Relaxed surfaces of FeNi2Ir2 (R-3m)

Miller indices refer to the conventional cell with roughly a = 2.6 Å, c = 31.1 Å. A slab's termination, or an adsorbate's site, needn't be the most stable one. Unless it was free, the lattice is the bulk crystal's, which may come from another functional.

A (0001) slab (2 Fe, 4 Ir and 4 Ni atoms, net moment 10.6 μB), relaxed in r2SCAN:
10
Lattice="2.6472 0 0 -1.3236 2.2926 0 0 0 32.8648" pbc="T T F"
Ir 0 0 7.186
Ni 1.324 0.764 9.252
Fe 0 1.528 11.239
Ni 0 0 13.201
Ir 1.324 0.764 15.316
Ir 0 1.528 17.549
Ni 0 0 19.664
Fe 1.324 0.764 21.626
Ni 0 1.528 23.612
Ir 0 0 25.679

A (01-15) slab (5 Fe, 10 Ir and 10 Ni atoms, net moment 23.9 μB), relaxed in r2SCAN:
25
Lattice="2.6472 0 0 1.3236 11.0688 0 0 0 23.0059" pbc="T T F"
Ir 2.647 2.705 7.164
Ir 1.324 5.021 7.184
Ni 1.324 0.389 7.359
Ni 2.647 7.22 7.422
Fe 1.324 9.347 7.357
Ir 1.324 1.941 9.315
Ir 2.647 4.32 9.326
Ni 1.324 6.533 9.437
Fe 2.647 8.645 9.407
Ni 1.324 10.75 9.411
Ir 2.647 1.198 11.506
Ir 1.324 3.539 11.5
Ni 2.647 5.775 11.5
Fe 1.324 7.903 11.503
Ni 2.647 10.032 11.506
Ni 1.324 5.056 13.595
Fe 2.647 7.161 13.599
Ni 1.324 9.274 13.569
Ir 1.324 0.418 13.679
Ir 2.647 2.796 13.691
Ni 2.647 4.349 15.647
Fe 1.324 6.46 15.649
Ni 2.647 8.587 15.584
Ir 1.324 2.032 15.842
Ir 1.324 10.785 15.822

A (01-12) slab (10 Fe, 20 Ir and 20 Ni atoms, net moment 47.8 μB), relaxed in r2SCAN:
50
Lattice="2.6472 0 0 0 21.0004 0 0 0 25.6607" pbc="T T F"
Fe 0 20.858 7.553
Ni 1.324 18.798 7.885
Ni 1.324 8.321 7.959
Ir 0 6.178 8.087
Ir 0 16.635 8.069
Ir 1.324 3.922 8.497
Ir 1.324 14.381 8.506
Ni 0 1.722 9.03
Ni 0 12.187 9.119
Fe 1.324 10.175 9.433
Fe 1.324 20.633 9.55
Ni 0 8.118 10.006
Ni 0 18.566 9.996
Ir 1.324 5.893 10.324
Ir 1.324 16.386 10.31
Ir 0 3.567 10.759
Ir 0 14.06 10.772
Ni 1.324 1.393 11.274
Ni 1.324 11.858 11.295
Fe 0 9.824 11.74
Fe 0 20.32 11.744
Ni 1.324 7.748 12.164
Ni 1.324 18.239 12.158
Ir 0 5.57 12.613
Ir 0 16.062 12.598
Ir 1.324 3.262 13.048
Ir 1.324 13.77 13.062
Ni 0 1.084 13.496
Ni 0 11.593 13.503
Fe 1.324 9.512 13.917
Fe 1.324 20.008 13.92
Ni 0 7.438 14.387
Ni 0 17.974 14.366
Ir 1.324 5.264 14.901
Ir 1.324 15.772 14.889
Ir 0 2.938 15.337
Ir 0 13.446 15.351
Ni 1.324 0.713 15.655
Ni 1.324 11.267 15.665
Fe 0 9.199 16.111
Fe 0 19.657 16.227
Ni 1.324 17.645 16.542
Ni 1.324 7.11 16.631
Ir 0 4.91 17.163
Ir 0 15.451 17.154
Ir 1.324 2.654 17.574
Ir 1.324 13.197 17.592
Ni 0 0.51 17.701
Ni 0 11.034 17.776
Fe 1.324 8.975 18.108

A (01-18) slab (6 Fe, 12 Ir and 12 Ni atoms, net moment 29.8 μB), relaxed in r2SCAN:
30
Lattice="2.6472 0 0 0 12.0537 0 0 0 25.7014" pbc="T T F"
Ir 0 5.568 7.227
Ni 1.324 7.581 7.869
Fe 0 9.607 8.067
Ni 1.324 11.588 8.443
Ir 0 1.785 8.632
Ir 1.324 4.054 8.836
Ni 0 6.293 9.651
Fe 1.324 8.436 10.064
Ni 0 10.525 10.347
Ir 1.324 0.738 10.646
Ir 0 3.112 10.997
Ni 1.324 5.259 11.496
Fe 0 7.365 11.924
Ni 1.324 9.486 12.311
Ir 0 11.69 12.667
Ir 1.324 1.953 13.035
Ni 0 4.156 13.39
Fe 1.324 6.277 13.778
Ni 0 8.384 14.205
Ir 1.324 10.531 14.705
Ir 0 0.851 15.056
Ni 1.324 3.118 15.355
Fe 0 5.207 15.637
Ni 1.324 7.35 16.051
Ir 0 9.588 16.865
Ir 1.324 11.857 17.069
Ni 0 2.054 17.258
Fe 1.324 4.036 17.634
Ni 0 6.062 17.832
Ir 1.324 8.075 18.475
